Relaxed structures: P63/mmc NbSe2(0001) on R-3m LiRhO2(0001)

3 cells of NbSe2(0001) on 4 of LiRhO2(0001), with [01-10] along [2-1-10]; the film is strained by +1.1% and +1.1% in the plane and −0.7% along its normal. The learned potential PET-MAD placed the film on the substrate, for up to three pairs of terminations. DFT then relaxed up to 6 Å on each side of the interface, with the rest of the substrate held and the rest of the film rigid, and the same atoms of each slab alone.

The interface (16 Li, 6 Nb, 32 O, 16 Rh and 12 Se atoms), relaxed in r2SCAN+rVV10:
82
Lattice="3.0343 5.2556 0 -6.0686 0 0 0 0 43.2" pbc="T T F"
Li -3.034 3.55 6.825
Li 0 3.55 6.825
O -1.518 2.678 7.598
O 1.516 2.678 7.598
O -3.035 5.221 7.668
O -0.001 5.221 7.668
Rh -3.036 1.746 8.688
Rh -0.002 1.746 8.688
Rh -1.519 4.392 8.759
Rh 1.516 4.392 8.759
O -4.554 0.913 9.792
O -1.52 0.913 9.792
O -3.035 3.472 9.824
O -0.001 3.472 9.824
Li -4.548 2.633 11.037
Li -1.514 2.633 11.037
Li -3.029 5.253 11.054
Li 0.005 5.253 11.054
O -3.034 1.752 12.272
O 0 1.752 12.272
O -1.517 4.38 12.272
O 1.517 4.38 12.272
Rh -4.551 0.876 13.357
Rh -1.517 0.876 13.357
Rh -3.034 3.504 13.357
Rh 0 3.504 13.357
O -3.034 0 14.442
O 0 0 14.442
O -1.517 2.628 14.442
O 1.517 2.628 14.442
Li -3.034 1.752 15.686
Li 0 1.752 15.686
Li -1.517 4.38 15.686
Li 1.517 4.38 15.686
O -4.551 0.876 16.93
O -1.517 0.876 16.93
O -3.034 3.504 16.93
O 0 3.504 16.93
Rh -3.034 0 18.015
Rh 0 0 18.015
Rh -1.517 2.628 18.015
Rh 1.517 2.628 18.015
O -3.034 1.752 19.1
O 0 1.752 19.1
O -1.517 4.38 19.1
O 1.517 4.38 19.1
Li -4.555 0.872 20.343
Li -1.522 0.874 20.343
Li -3.037 3.502 20.361
Li -0.005 3.504 20.362
O -1.519 2.649 21.582
O 1.512 2.649 21.581
O -3.037 5.222 21.608
O -0.004 5.222 21.607
Rh -3.038 1.742 22.646
Rh -0.003 1.741 22.651
Rh -1.52 4.379 22.708
Rh 1.513 4.378 22.705
O -4.552 0.912 23.676
O -1.522 0.908 23.676
O -3.039 3.453 23.723
O -0.003 3.448 23.751
Li -1.501 2.552 24.806
Li 1.5 2.599 24.818
Se 0.076 1.501 26.93
Se 0.076 5.011 26.926
Se -2.953 3.252 26.958
Nb -1.949 1.494 28.608
Nb 1.076 3.268 28.601
Nb -1.936 5.014 28.599
Se 0.082 1.501 30.227
Se -2.955 3.255 30.226
Se 0.077 5.004 30.242
Se -3.968 1.501 33.248
Se -0.934 3.252 33.248
Se 2.101 5.004 33.248
Nb -1.946 1.5 34.883
Nb 1.089 3.252 34.883
Nb -1.946 5.003 34.883
Se -3.97 1.5 36.538
Se -0.936 3.252 36.538
Se 2.099 5.003 36.538

The strained slab of P63/mmc NbSe2(0001) alone (6 Nb and 12 Se atoms), relaxed in r2SCAN+rVV10:
18
Lattice="3.0343 5.2556 0 -6.0686 0 0 0 0 23.04" pbc="T T F"
Se 0.072 1.491 6.716
Se -2.962 3.243 6.716
Se 0.072 4.995 6.716
Nb -1.954 1.496 8.376
Nb 1.08 3.248 8.376
Nb -1.954 5 8.376
Se 0.069 1.496 10.017
Se -2.965 3.248 10.017
Se 0.069 5 10.017
Se -3.966 1.5 12.986
Se -0.932 3.252 12.986
Se 2.102 5.003 12.986
Nb -1.944 1.499 14.621
Nb 1.091 3.251 14.621
Nb -1.944 5.003 14.621
Se -3.968 1.499 16.276
Se -0.934 3.251 16.276
Se 2.1 5.003 16.276
